Relaxed structures from a DFT study of these cases:
- bis(cyclopentadienyl)dihydridomolybdenum adsorbed on a full inhibitor layer of bis(dimethylamino)dimethylsilane (bound by SiMe2(NMe2)2 → SiC6H17N2* + ½ H2; 2.0 per nm²) on bare Mo(110)
- the reaction MoCp2H2 → MoH(C5H5)2* + H* (MoCp2H2 = bis(cyclopentadienyl)dihydridomolybdenum) at a full inhibitor layer of bis(dimethylamino)dimethylsilane (bound by SiMe2(NMe2)2 → SiC6H17N2* + ½ H2; 2.0 per nm²) on bare Mo(110)
- the reaction MoCp2H2 → C10H11Mo* + H* (by C-H scission; MoCp2H2 = bis(cyclopentadienyl)dihydridomolybdenum) at a full inhibitor layer of bis(dimethylamino)dimethylsilane (bound by SiMe2(NMe2)2 → SiC6H17N2* + ½ H2; 2.0 per nm²) on bare Mo(110)
- the reaction [C6H17N2Si]* + MoCp2H2 → H* + [C6H17N2Si]MoH(C5H5)2* (MoCp2H2 = bis(cyclopentadienyl)dihydridomolybdenum) at a full inhibitor layer of bis(dimethylamino)dimethylsilane (bound by SiMe2(NMe2)2 → SiC6H17N2* + ½ H2; 2.0 per nm²) on bare Mo(110)
- bis(cyclopentadienyl)dihydridomolybdenum adsorbed on a full inhibitor layer of bis(dimethylamino)dimethylsilane (bound by SiMe2(NMe2)2 → SiC6H17N2* + ½ H2; 2.0 per nm²), less one molecule per cell, on bare Mo(110)
- the reaction MoCp2H2 → MoH(C5H5)2* + H* (MoCp2H2 = bis(cyclopentadienyl)dihydridomolybdenum) at a full inhibitor layer of bis(dimethylamino)dimethylsilane (bound by SiMe2(NMe2)2 → SiC6H17N2* + ½ H2; 2.0 per nm²), less one molecule per cell, on bare Mo(110)

They can include metastable forms and reference structures, such as a clean host or a free molecule. Learned potentials proposed many of the starting structures, and made any amorphous part.

A slab (C28H63Mo89N6Si3), relaxed in r2SCAN+rVV10 with the first 44 atoms held:
189
Lattice="12.9631 0 0 -6.1003 11.8623 0 0 0 30" pbc="T T F"
Mo 6.482 0 6
Mo 9.15 0.539 6
Mo 11.819 1.078 6
Mo 1.525 1.618 6
Mo 4.194 2.157 6
Mo 6.863 2.696 6
Mo 9.532 3.235 6
Mo -0.762 3.774 6
Mo 1.906 4.314 6
Mo 4.575 4.853 6
Mo 7.244 5.392 6
Mo -3.05 5.931 6
Mo -0.381 6.47 6
Mo 2.288 7.01 6
Mo 4.957 7.549 6
Mo 7.625 8.088 6
Mo -2.669 8.627 6
Mo 0 9.166 6
Mo 2.669 9.706 6
Mo 5.338 10.245 6
Mo -4.957 10.784 6
Mo -2.288 11.323 6
Mo 0 0 8.223
Mo 2.669 0.539 8.223
Mo 5.338 1.078 8.223
Mo 8.007 1.618 8.223
Mo 10.676 2.157 8.223
Mo 0.381 2.696 8.223
Mo 3.05 3.235 8.223
Mo 5.719 3.774 8.223
Mo 8.388 4.314 8.223
Mo -1.906 4.853 8.223
Mo 0.763 5.392 8.223
Mo 3.431 5.931 8.223
Mo 6.1 6.47 8.223
Mo 8.769 7.01 8.223
Mo -1.525 7.549 8.223
Mo 1.144 8.088 8.223
Mo 3.813 8.627 8.223
Mo 6.482 9.166 8.223
Mo -3.813 9.706 8.223
Mo -1.144 10.245 8.223
Mo 1.525 10.784 8.223
Mo 4.194 11.323 8.223
Mo 11.813 1.054 10.449
Mo 1.526 1.616 10.439
Mo -0.765 3.769 10.443
Mo 4.567 4.898 10.434
Mo 7.257 5.399 10.45
Mo -0.389 6.447 10.448
Mo 7.612 8.073 10.444
Mo 2.682 9.707 10.416
Mo -4.953 10.771 10.437
Mo 6.49 0.029 10.521
Mo 9.154 0.51 10.462
Mo 4.197 2.187 10.453
Mo 6.849 2.701 10.468
Mo 9.522 3.219 10.474
Mo 1.925 4.349 10.474
Mo 9.904 5.934 10.457
Mo 2.272 7.027 10.475
Mo 4.952 7.527 10.477
Mo -2.673 8.627 10.459
Mo 0.004 9.175 10.456
Mo 5.33 10.23 10.464
Mo -2.254 11.357 10.466
Mo 0.391 2.654 12.537
Mo 5.71 3.853 12.546
Mo -1.536 7.574 12.543
Mo -3.837 9.725 12.524
Mo 2.638 0.54 12.557
Mo 10.699 2.12 12.569
Mo 3.031 3.249 12.582
Mo 8.449 4.317 12.602
Mo 0.754 5.407 12.6
Mo 6.091 6.51 12.601
Mo 1.125 8.064 12.57
Mo 3.849 8.581 12.601
Mo 6.497 9.192 12.637
Mo 1.584 10.734 12.636
Mo 4.237 11.342 12.643
Mo 6.866 11.841 12.558
Mo -1.925 4.775 12.677
Mo 8.825 6.957 12.7
Mo -1.112 10.312 12.704
Mo 5.326 1.15 12.809
Mo 8.045 1.545 12.807
Mo 3.373 5.814 12.912
H 3.599 1.687 13.709
H 2.306 9.152 13.65
C 7.517 3.092 14.364
C 5.491 8.325 14.442
H -1.907 9.559 14.369
C 6.014 2.969 14.5
C -2.916 7.368 14.588
H -1.809 7.639 14.566
H 4.354 8.29 14.565
H 5.437 3.891 14.733
H 7.992 4.054 14.684
H 0.526 4.604 14.655
H 5.774 7.279 14.728
Mo 0.362 11.583 14.846
H -0.01 6.319 14.929
N -1.547 4.851 15.043
H -5.54 11.323 14.968
C 8.04 1.919 15.115
H -1.026 2.805 15.059
H -3.342 8.254 15.084
C -1.165 10.013 15.094
H -4.018 10.468 15.124
H 2.483 2.86 15.246
C -0.153 5.279 15.237
C 3.267 5.693 15.181
H 4.318 6.046 15.169
H 2.66 6.614 15.238
H 0.541 8.55 15.199
C 5.749 1.867 15.43
H 9.07 1.853 15.428
H 7.715 6.829 15.443
H 10.269 3.169 15.544
C -1.663 3.503 15.619
C 0.027 9.401 15.622
C -4.882 10.844 15.7
Si -2.681 6.027 15.828
H 3.055 9.591 15.817
H 6.751 5.417 15.891
N 4.795 10.792 15.856
H 2.762 11.32 15.884
H -2.418 11.677 15.893
C 6.995 1.445 16
H 4.811 1.833 15.965
H 1.039 2.174 15.986
Si 5.796 9.335 16.015
C -1.565 11.034 16.013
H 12.265 0.526 16.13
C 2.033 2.592 16.205
C 7.598 6.045 16.193
H 0.19 5.143 16.268
N 8.815 5.271 16.325
C 3.422 10.524 16.251
N 7.397 9.811 16.418
H -4.516 11.624 16.383
H 10.58 0.906 16.454
C 11.345 0.131 16.555
H 2.635 1.77 16.639
H -1.343 3.487 16.673
H 5.37 3.767 16.817
H 1.407 7.234 16.845
C 0.372 10.097 16.804
Si 3.17 4.985 16.911
H 7.169 1.209 17.042
C -0.61 11.082 17.044
N 1.955 3.741 17.062
H 7.337 6.514 17.151
H -1.047 7.361 17.188
H -3.813 8.934 17.194
H 4.168 7.992 17.318
H 3.312 10.467 17.348
H 7.939 3.686 17.388
C -1.828 6.627 17.391
H 1.236 9.918 17.419
C 8.747 4.417 17.5
C 5.165 8.392 17.502
C -4.779 9.331 17.534
C 4.807 4.323 17.561
H 5.399 11.824 17.635
H 9.676 3.87 17.655
H 5.781 7.533 17.768
H 5.45 5.128 17.923
C 1.726 7.191 17.887
H -0.599 11.795 17.855
H -1.38 5.814 17.971
H -2.572 7.109 18.032
N 2.745 6.196 18.082
H 7.667 8.545 18.079
H 0.404 2.943 18.225
H 2.106 8.186 18.165
H -4.561 10.147 18.238
C 1.382 3.427 18.352
H 4.628 3.64 18.399
H 8.542 5.002 18.411
H 5.119 9.048 18.377
H 0.834 7.008 18.505
H 2.004 2.732 18.944
H 1.239 4.336 18.937
C 3.212 6.207 19.45
H 3.955 5.433 19.627
H 3.666 7.178 19.7
H 2.385 6.047 20.16

A slab (C28H63Mo89N6Si3), relaxed in r2SCAN+rVV10 with the first 44 atoms held:
189
Lattice="12.9631 0 0 -6.1003 11.8623 0 0 0 30" pbc="T T F"
Mo 6.482 0 6
Mo 9.15 0.539 6
Mo 11.819 1.078 6
Mo 1.525 1.618 6
Mo 4.194 2.157 6
Mo 6.863 2.696 6
Mo 9.532 3.235 6
Mo -0.762 3.774 6
Mo 1.906 4.314 6
Mo 4.575 4.853 6
Mo 7.244 5.392 6
Mo -3.05 5.931 6
Mo -0.381 6.47 6
Mo 2.288 7.01 6
Mo 4.957 7.549 6
Mo 7.625 8.088 6
Mo -2.669 8.627 6
Mo 0 9.166 6
Mo 2.669 9.706 6
Mo 5.338 10.245 6
Mo -4.957 10.784 6
Mo -2.288 11.323 6
Mo 0 0 8.223
Mo 2.669 0.539 8.223
Mo 5.338 1.078 8.223
Mo 8.007 1.618 8.223
Mo 10.676 2.157 8.223
Mo 0.381 2.696 8.223
Mo 3.05 3.235 8.223
Mo 5.719 3.774 8.223
Mo 8.388 4.314 8.223
Mo -1.906 4.853 8.223
Mo 0.763 5.392 8.223
Mo 3.431 5.931 8.223
Mo 6.1 6.47 8.223
Mo 8.769 7.01 8.223
Mo -1.525 7.549 8.223
Mo 1.144 8.088 8.223
Mo 3.813 8.627 8.223
Mo 6.482 9.166 8.223
Mo -3.813 9.706 8.223
Mo -1.144 10.245 8.223
Mo 1.525 10.784 8.223
Mo 4.194 11.323 8.223
Mo 6.472 0.034 10.445
Mo -0.758 3.795 10.444
Mo -0.369 6.481 10.393
Mo 7.622 8.092 10.443
Mo -2.686 8.615 10.44
Mo 5.354 10.244 10.445
Mo -4.962 10.803 10.445
Mo -2.278 11.301 10.441
Mo 9.149 0.538 10.46
Mo 11.813 1.072 10.494
Mo 1.544 1.607 10.452
Mo 4.185 2.161 10.487
Mo 6.858 2.699 10.459
Mo 9.516 3.208 10.474
Mo 1.932 4.308 10.483
Mo 4.574 4.837 10.456
Mo 7.258 5.393 10.473
Mo -3.052 5.935 10.463
Mo 2.291 7.01 10.452
Mo 4.944 7.524 10.47
Mo 0 9.161 10.457
Mo 2.685 9.719 10.454
Mo 3.892 8.619 12.543
Mo 2.627 0.6 12.629
Mo 5.318 1.073 12.566
Mo 10.632 2.098 12.584
Mo 5.702 3.793 12.616
Mo 8.382 4.256 12.581
Mo -1.868 4.822 12.574
Mo 0.869 5.506 12.582
Mo 6.12 6.46 12.556
Mo -1.578 7.599 12.596
Mo 1.138 8.175 12.623
Mo 6.533 9.16 12.581
Mo -3.809 9.651 12.558
Mo -1.168 10.249 12.58
Mo 1.54 10.75 12.554
Mo 6.86 11.835 12.644
Mo 0.299 2.697 12.704
Mo 3.042 3.295 12.679
Mo 8.746 6.933 12.717
Mo 4.213 11.303 12.735
Mo 7.996 1.561 12.756
Mo 3.47 5.974 12.842
H -0.78 6.136 13.507
H 0.205 1.227 14.089
H 2.993 1.869 14.149
C 0.793 4.314 14.278
C -2.245 8.914 14.4
C -0.543 3.683 14.523
H -3.242 9.477 14.511
H -1.379 4.451 14.572
C 1.415 9.847 14.625
H 4.06 7.772 14.839
H -0.283 11.767 14.849
H 5.613 1.67 14.926
H 8.055 4.81 14.914
H 2.025 8.984 14.948
H -1.544 9.628 14.886
H 10.396 1.55 14.961
C 3.589 6.79 15.042
N 7.615 1.004 15.112
H 6.06 3.946 15.124
H 4.342 4.264 15.075
N 8.818 6.763 15.106
H 0.081 7.461 15.106
N 4.017 11.323 15.074
H 9.818 4.898 15.239
H 6.709 6.752 15.217
H 2.512 6.985 15.161
H 0.46 9.749 15.154
H -2.502 11.427 15.152
C 6.168 0.816 15.345
Mo 1.493 1.689 15.295
H -5.02 10.581 15.348
H 11.821 0.621 15.413
H 7.448 8.35 15.423
H 5.715 10.124 15.377
Si 2.273 11.263 15.446
C 10.746 0.693 15.546
C 1.606 4.065 15.453
C 8.852 5.338 15.47
H 9.009 2.495 15.743
H 2.53 4.573 15.662
C 7.555 7.291 15.66
Si -2.713 7.69 15.728
H 4.178 9.301 15.676
C -0.381 2.978 15.832
C 5.154 4.041 15.765
C 4.709 10.24 15.792
H 7.323 2.92 15.9
C -3.226 11.783 15.866
C 8.032 2.11 16.01
C -4.562 11.328 15.982
C -0.1 7.132 16.131
H 4.956 3.062 16.215
N -1.455 6.622 16.254
H 5.934 0.754 16.416
H -1.209 2.61 16.421
H 0.622 6.343 16.36
C 0.8 3.472 16.45
H 8.632 5.197 16.537
H 10.531 0.87 16.612
H 7.517 7.141 16.745
C 3.085 0.955 16.823
N 5.282 5.056 16.766
Si 4.18 6.388 16.777
H 0.095 7.977 16.814
H 4.776 10.47 16.861
C 0.905 0.218 17
H 4.008 1.474 17.023
H 8.029 1.795 17.062
H 5.792 8.332 17.109
H -4.084 9.281 17.172
H 12.853 0.098 17.344
C -3.266 8.575 17.294
C 2.145 11.031 17.317
C 1.867 1.126 17.527
H 1.015 3.475 17.503
C -1.618 5.957 17.541
H 7.127 4.503 17.645
H -0.93 5.108 17.599
H 2.437 10.01 17.571
H 1.11 11.152 17.649
H -2.631 5.576 17.671
C 5.029 7.81 17.68
H -2.409 9.137 17.681
C 6.071 4.648 17.906
N 2.874 5.957 17.877
H 2.053 7.886 17.924
H 2.765 11.706 17.912
H 4.299 8.551 18.008
H 3.353 3.928 18.118
H -3.557 7.859 18.069
H 5.713 3.694 18.326
H 1.713 1.787 18.363
H -1.402 6.627 18.39
C 2.156 7.009 18.564
H 5.502 7.426 18.589
C 2.964 4.769 18.696
H 6.03 5.394 18.7
H 1.141 6.682 18.824
H 1.969 4.493 19.068
H 2.652 7.326 19.498
H 3.606 4.898 19.586

A slab (C22H46Mo89N4Si2), relaxed in r2SCAN+rVV10 with the first 44 atoms held:
163
Lattice="12.9631 0 0 -6.1003 11.8623 0 0 0 25" pbc="T T F"
Mo 6.482 0 6
Mo 9.15 0.539 6
Mo 11.819 1.078 6
Mo 1.525 1.618 6
Mo 4.194 2.157 6
Mo 6.863 2.696 6
Mo 9.532 3.235 6
Mo -0.762 3.774 6
Mo 1.906 4.314 6
Mo 4.575 4.853 6
Mo 7.244 5.392 6
Mo -3.05 5.931 6
Mo -0.381 6.47 6
Mo 2.288 7.01 6
Mo 4.957 7.549 6
Mo 7.625 8.088 6
Mo -2.669 8.627 6
Mo 0 9.166 6
Mo 2.669 9.706 6
Mo 5.338 10.245 6
Mo -4.957 10.784 6
Mo -2.288 11.323 6
Mo 0 0 8.223
Mo 2.669 0.539 8.223
Mo 5.338 1.078 8.223
Mo 8.007 1.618 8.223
Mo 10.676 2.157 8.223
Mo 0.381 2.696 8.223
Mo 3.05 3.235 8.223
Mo 5.719 3.774 8.223
Mo 8.388 4.314 8.223
Mo -1.906 4.853 8.223
Mo 0.763 5.392 8.223
Mo 3.431 5.931 8.223
Mo 6.1 6.47 8.223
Mo 8.769 7.01 8.223
Mo -1.525 7.549 8.223
Mo 1.144 8.088 8.223
Mo 3.813 8.627 8.223
Mo 6.482 9.166 8.223
Mo -3.813 9.706 8.223
Mo -1.144 10.245 8.223
Mo 1.525 10.784 8.223
Mo 4.194 11.323 8.223
Mo 1.536 1.634 10.422
Mo -0.795 3.771 10.405
Mo -0.385 6.458 10.442
Mo 2.287 7.022 10.428
Mo 6.476 0.024 10.462
Mo 9.138 0.523 10.471
Mo 11.81 1.061 10.454
Mo 4.205 2.17 10.5
Mo 6.859 2.684 10.466
Mo 9.506 3.209 10.47
Mo 1.904 4.317 10.477
Mo 4.566 4.85 10.487
Mo 7.253 5.389 10.48
Mo -3.049 5.932 10.463
Mo 4.956 7.541 10.467
Mo 7.638 8.097 10.46
Mo -2.683 8.618 10.488
Mo -0.006 9.16 10.451
Mo 2.679 9.714 10.453
Mo 5.346 10.24 10.457
Mo -4.95 10.805 10.458
Mo -2.261 11.315 10.451
Mo 0.769 5.37 12.509
Mo 1.15 8.033 12.544
Mo 10.669 2.127 12.557
Mo 0.336 2.653 12.559
Mo 8.403 4.312 12.572
Mo -1.903 4.786 12.571
Mo 6.147 6.533 12.567
Mo -1.461 7.438 12.633
Mo 3.783 8.661 12.603
Mo 6.522 9.167 12.586
Mo -3.744 9.658 12.637
Mo -1.132 10.246 12.607
Mo 1.517 10.736 12.568
Mo 6.849 11.785 12.554
Mo 2.721 0.574 12.671
Mo 5.277 1.113 12.689
Mo 8.028 1.59 12.734
Mo 2.949 3.324 12.721
Mo 5.736 3.746 12.727
Mo 3.384 5.973 12.677
Mo 4.201 11.326 12.676
Mo 8.772 6.986 12.752
H 4.996 5.461 13.671
C 1.738 2.052 14.295
C 3.015 10.43 14.427
H 0.64 2.166 14.537
H 1.877 10.324 14.526
C -2.467 9.687 14.592
C 2.267 0.689 14.67
H 5.858 3.683 14.675
H -1.396 10.018 14.703
C 3.754 0.987 14.773
H 3.356 9.448 14.831
H -1.93 5.155 14.935
Mo 4.293 4.443 15.005
N -1.173 7.143 15.037
H 0.928 7.288 15.008
H 6.87 8.142 15.035
C 2.578 3.031 15.123
H -3.004 10.474 15.127
H -0.179 5.29 15.171
N 8.828 7.335 15.158
H 4.324 0.208 15.269
N 8.257 1.274 15.263
H 8.112 9.337 15.327
H 1.752 0.11 15.44
H 6.209 1.712 15.446
H 9.52 2.969 15.371
C -1.145 5.732 15.445
H 0.104 8.823 15.372
H 0.476 11.843 15.449
C 3.777 2.322 15.526
H 7.571 5.68 15.5
H 3.263 7.294 15.518
C 0.079 7.747 15.546
Si -2.573 8.124 15.53
H 9.274 5.311 15.589
C 7.802 8.324 15.584
N 11.061 0.312 15.749
H 11.398 2.397 15.722
H 7.812 3.274 15.678
H 5.329 10.09 15.733
H 6.765 11.1 15.719
Si 3.266 11.772 15.682
C 6.91 0.958 15.804
H 1.931 3.53 15.836
C 8.533 6.061 15.845
H 5.877 6.859 15.814
C 8.63 2.573 15.858
C 3.708 6.486 16.079
C 5.758 11.01 16.137
C 5.104 6.253 16.24
C 11.612 1.523 16.34
H -0.262 1.43 16.391
H -1.287 5.614 16.532
H 3.984 2.164 16.586
H 0.211 7.548 16.619
H 7.615 8.26 16.665
C 3.028 5.491 16.81
H 6.906 0.973 16.902
H 8.791 2.495 16.946
H 1.956 5.385 16.876
H 8.501 6.196 16.937
C 5.278 5.107 17.061
H 5.842 10.909 17.231
H 11.253 1.705 17.365
C 3.99 4.639 17.407
H 6.216 4.676 17.374
C -2.493 8.333 17.397
H 1.788 10.712 17.42
C 2.78 11.167 17.4
H -1.593 8.888 17.674
H 3.493 10.401 17.717
H -3.345 8.908 17.765
H -2.476 7.384 17.939
H 3.771 3.769 18.007
H 8.897 0.097 18.155

A slab (C22H46Mo89N4Si2), relaxed in r2SCAN+rVV10 with the first 44 atoms held:
163
Lattice="12.9631 0 0 -6.1003 11.8623 0 0 0 25" pbc="T T F"
Mo 6.482 0 6
Mo 9.15 0.539 6
Mo 11.819 1.078 6
Mo 1.525 1.618 6
Mo 4.194 2.157 6
Mo 6.863 2.696 6
Mo 9.532 3.235 6
Mo -0.762 3.774 6
Mo 1.906 4.314 6
Mo 4.575 4.853 6
Mo 7.244 5.392 6
Mo -3.05 5.931 6
Mo -0.381 6.47 6
Mo 2.288 7.01 6
Mo 4.957 7.549 6
Mo 7.625 8.088 6
Mo -2.669 8.627 6
Mo 0 9.166 6
Mo 2.669 9.706 6
Mo 5.338 10.245 6
Mo -4.957 10.784 6
Mo -2.288 11.323 6
Mo 0 0 8.223
Mo 2.669 0.539 8.223
Mo 5.338 1.078 8.223
Mo 8.007 1.618 8.223
Mo 10.676 2.157 8.223
Mo 0.381 2.696 8.223
Mo 3.05 3.235 8.223
Mo 5.719 3.774 8.223
Mo 8.388 4.314 8.223
Mo -1.906 4.853 8.223
Mo 0.763 5.392 8.223
Mo 3.431 5.931 8.223
Mo 6.1 6.47 8.223
Mo 8.769 7.01 8.223
Mo -1.525 7.549 8.223
Mo 1.144 8.088 8.223
Mo 3.813 8.627 8.223
Mo 6.482 9.166 8.223
Mo -3.813 9.706 8.223
Mo -1.144 10.245 8.223
Mo 1.525 10.784 8.223
Mo 4.194 11.323 8.223
Mo 4.204 2.139 10.42
Mo 6.866 2.706 10.445
Mo -0.391 6.461 10.429
Mo 2.274 7.008 10.449
Mo 5.354 10.246 10.438
Mo -4.978 10.798 10.44
Mo 0.386 11.86 10.449
Mo 9.161 0.551 10.486
Mo 11.819 1.085 10.488
Mo 1.534 1.621 10.467
Mo 9.527 3.232 10.476
Mo -0.772 3.761 10.485
Mo 1.919 4.323 10.491
Mo 4.576 4.835 10.458
Mo 7.266 5.421 10.464
Mo -3.04 5.937 10.472
Mo 4.935 7.546 10.463
Mo 7.628 8.098 10.461
Mo -2.684 8.616 10.475
Mo 0 9.153 10.455
Mo 2.675 9.72 10.458
Mo -2.29 11.305 10.451
Mo 5.324 1.067 12.546
Mo 5.726 3.811 12.54
Mo 3.816 8.639 12.546
Mo 0.001 0.01 12.571
Mo 2.676 0.54 12.583
Mo 7.949 1.669 12.639
Mo 8.407 4.348 12.584
Mo -1.929 4.824 12.595
Mo 0.798 5.383 12.629
Mo 6.135 6.498 12.557
Mo -1.501 7.502 12.631
Mo 1.13 8.072 12.554
Mo 6.485 9.193 12.577
Mo -3.768 9.705 12.607
Mo -1.158 10.299 12.623
Mo 1.529 10.727 12.617
Mo 4.124 11.333 12.64
Mo 10.713 2.123 12.748
Mo 0.409 2.73 12.667
Mo 3.106 3.127 12.657
Mo 8.715 7.052 12.749
Mo 3.378 5.933 12.799
H 4.105 4.257 13.835
H 4.169 7.017 14.105
H 0.776 4.245 14.192
C -2.692 10.09 14.585
C 2.965 10.975 14.604
H -1.589 10.327 14.688
H 1.87 10.691 14.678
Mo 2.485 4.421 14.9
H -2.267 5.512 14.937
H 7.652 9.546 14.95
H -0.269 0.774 14.962
N 7.762 1.702 15.047
H 8.541 3.669 15.004
N -1.456 7.465 15.031
H 5.655 1.614 15.072
C 3.713 6.382 15.1
H 0.627 7.442 15.101
N 8.602 7.639 15.15
H 6.542 8.148 15.075
H 3.438 10.14 15.139
H -3.151 10.931 15.125
N 10.711 1.519 15.178
H 5.377 11.384 15.18
H 6.441 0.046 15.331
H 6.797 3.546 15.256
H -0.531 5.609 15.308
H -0.068 9.064 15.321
C 7.485 8.578 15.441
C 11.767 0.524 15.502
Si 9.161 0.693 15.534
C 7.759 3.096 15.515
H -1.06 3.214 15.548
H 5.564 5.171 15.454
C -1.503 6.068 15.497
Si -2.833 8.501 15.505
C 6.505 1.108 15.562
H 3.272 1.566 15.641
C -0.189 8.009 15.566
H 0.68 2.128 15.742
H 7.356 6.058 15.715
H 2.341 8.076 15.679
H 9.069 5.668 15.796
C 4.907 5.94 15.831
H 10.199 3.461 15.86
C 3.174 7.449 15.95
C 11.006 2.744 15.951
C 8.337 6.443 15.981
C 2.834 2.435 16.109
C 1.453 2.732 16.173
H 7.37 8.738 16.522
H 11.982 0.511 16.579
H 6.41 1.262 16.647
H 7.899 3.172 16.606
H -1.725 5.999 16.575
H -0.118 7.864 16.654
C 3.524 3.474 16.788
H 4.591 3.546 16.925
C 1.28 3.958 16.88
H 11.165 2.513 17.014
C 5.009 6.619 17.019
H 8.333 6.698 17.049
H 0.343 4.44 17.11
C 3.937 7.566 17.086
C 2.566 4.418 17.248
C 9.081 0.481 17.399
C -2.742 8.746 17.367
H -1.883 9.373 17.614
H -3.63 9.269 17.731
H 2.099 11.762 17.678
H 2.792 5.346 17.751
H 5.754 6.46 17.789
H 3.852 11.787 17.754
H 9.046 1.425 17.949
H -2.65 7.817 17.936
H 3.754 8.25 17.906

A slab (C22H46Mo89N4Si2), relaxed in r2SCAN+rVV10 with the first 44 atoms held:
163
Lattice="12.9631 0 0 -6.1003 11.8623 0 0 0 25" pbc="T T F"
Mo 6.482 0 6
Mo 9.15 0.539 6
Mo 11.819 1.078 6
Mo 1.525 1.618 6
Mo 4.194 2.157 6
Mo 6.863 2.696 6
Mo 9.532 3.235 6
Mo -0.762 3.774 6
Mo 1.906 4.314 6
Mo 4.575 4.853 6
Mo 7.244 5.392 6
Mo -3.05 5.931 6
Mo -0.381 6.47 6
Mo 2.288 7.01 6
Mo 4.957 7.549 6
Mo 7.625 8.088 6
Mo -2.669 8.627 6
Mo 0 9.166 6
Mo 2.669 9.706 6
Mo 5.338 10.245 6
Mo -4.957 10.784 6
Mo -2.288 11.323 6
Mo 0 0 8.223
Mo 2.669 0.539 8.223
Mo 5.338 1.078 8.223
Mo 8.007 1.618 8.223
Mo 10.676 2.157 8.223
Mo 0.381 2.696 8.223
Mo 3.05 3.235 8.223
Mo 5.719 3.774 8.223
Mo 8.388 4.314 8.223
Mo -1.906 4.853 8.223
Mo 0.763 5.392 8.223
Mo 3.431 5.931 8.223
Mo 6.1 6.47 8.223
Mo 8.769 7.01 8.223
Mo -1.525 7.549 8.223
Mo 1.144 8.088 8.223
Mo 3.813 8.627 8.223
Mo 6.482 9.166 8.223
Mo -3.813 9.706 8.223
Mo -1.144 10.245 8.223
Mo 1.525 10.784 8.223
Mo 4.194 11.323 8.223
Mo 6.479 0.035 10.445
Mo 1.546 1.617 10.44
Mo -0.792 3.789 10.401
Mo 2.288 7.024 10.431
Mo -4.961 10.789 10.449
Mo -2.263 11.302 10.421
Mo 9.154 0.531 10.471
Mo 11.824 1.065 10.458
Mo 4.204 2.157 10.488
Mo 6.875 2.703 10.458
Mo 9.525 3.212 10.457
Mo 1.9 4.323 10.466
Mo 4.566 4.832 10.506
Mo 7.247 5.39 10.487
Mo -3.045 5.942 10.494
Mo -0.381 6.466 10.455
Mo 4.951 7.535 10.454
Mo 7.617 8.073 10.471
Mo -2.683 8.606 10.471
Mo -0.014 9.155 10.468
Mo 2.676 9.715 10.452
Mo 5.344 10.24 10.467
Mo 0.33 2.692 12.521
Mo 0.776 5.386 12.544
Mo 2.628 0.544 12.59
Mo 5.339 1.056 12.561
Mo 10.67 2.124 12.569
Mo 8.41 4.304 12.608
Mo -1.919 4.824 12.559
Mo 1.144 8.04 12.559
Mo 3.801 8.662 12.608
Mo 6.499 9.147 12.587
Mo -3.801 9.658 12.551
Mo -1.106 10.27 12.586
Mo 1.539 10.726 12.567
Mo 6.872 11.756 12.638
Mo 8.047 1.599 12.723
Mo 5.73 3.789 12.731
Mo 3.383 5.986 12.665
Mo 6.056 6.468 12.651
Mo 4.212 11.343 12.675
Mo 3.048 3.243 12.822
Mo 8.734 6.989 12.754
Mo -1.468 7.52 12.76
H 6.939 4.953 13.693
C 1.604 2.093 14.274
H 0.547 2.556 14.439
C -2.281 9.419 14.383
C 3.038 10.447 14.416
H -3.244 9.992 14.512
H 1.912 10.228 14.497
C 1.603 0.637 14.574
H 5.301 3.46 14.57
H 0.594 0.172 14.726
Mo 3.952 4.623 14.83
H 3.459 9.505 14.837
H -1.551 10.166 14.785
H -1.927 4.961 15.009
N -1.148 6.935 15.134
H 0.949 7.1 15.09
N 8.08 1.253 15.208
H 5.998 1.594 15.211
C 2.615 2.766 15.174
N 8.855 7.333 15.241
H 6.955 8.27 15.153
H -0.179 5.074 15.251
H 0.342 11.745 15.281
H 0.113 8.626 15.439
H 9.267 2.988 15.455
H 9.198 5.265 15.493
C -1.139 5.525 15.529
H 3.155 7.498 15.497
Si -2.489 8.01 15.537
C 6.707 0.878 15.64
H 11.182 2.452 15.585
H 7.532 3.232 15.627
H 5.766 6.999 15.609
C 0.103 7.551 15.632
H -4.728 9.353 15.624
C 2.572 0.466 15.665
H 7.54 5.761 15.701
C 7.873 8.332 15.744
Si 3.133 11.796 15.695
H 2.088 3.52 15.773
C 8.356 2.553 15.858
C 8.569 6.047 15.908
N 10.881 0.409 15.989
C 3.155 1.648 15.98
C 3.61 6.64 15.965
C 5.008 6.389 16.061
H -3.287 11.382 16.135
H 5.223 10.217 16.218
H -0.469 1.649 16.427
C 11.403 1.711 16.358
H 6.601 11.298 16.391
H -1.284 5.397 16.613
C 5.536 11.187 16.614
H 6.608 0.915 16.733
H 3.946 1.766 16.71
C 2.943 5.61 16.687
H 0.233 7.374 16.709
C 5.2 5.21 16.818
H 1.877 5.528 16.838
H 7.65 8.159 16.804
H 8.437 2.449 16.953
H 6.144 4.738 17.044
H 8.71 6.115 16.997
C 3.931 4.725 17.206
H 1.493 10.648 17.224
H 11.031 2.079 17.328
C 2.477 11.109 17.327
C -2.38 8.444 17.36
H -1.467 9.006 17.569
H -3.221 9.064 17.677
H 3.157 10.335 17.691
H 5.424 11.167 17.709
H 3.74 3.834 17.786
H -2.37 7.554 17.997
H 8.507 0.009 18.11
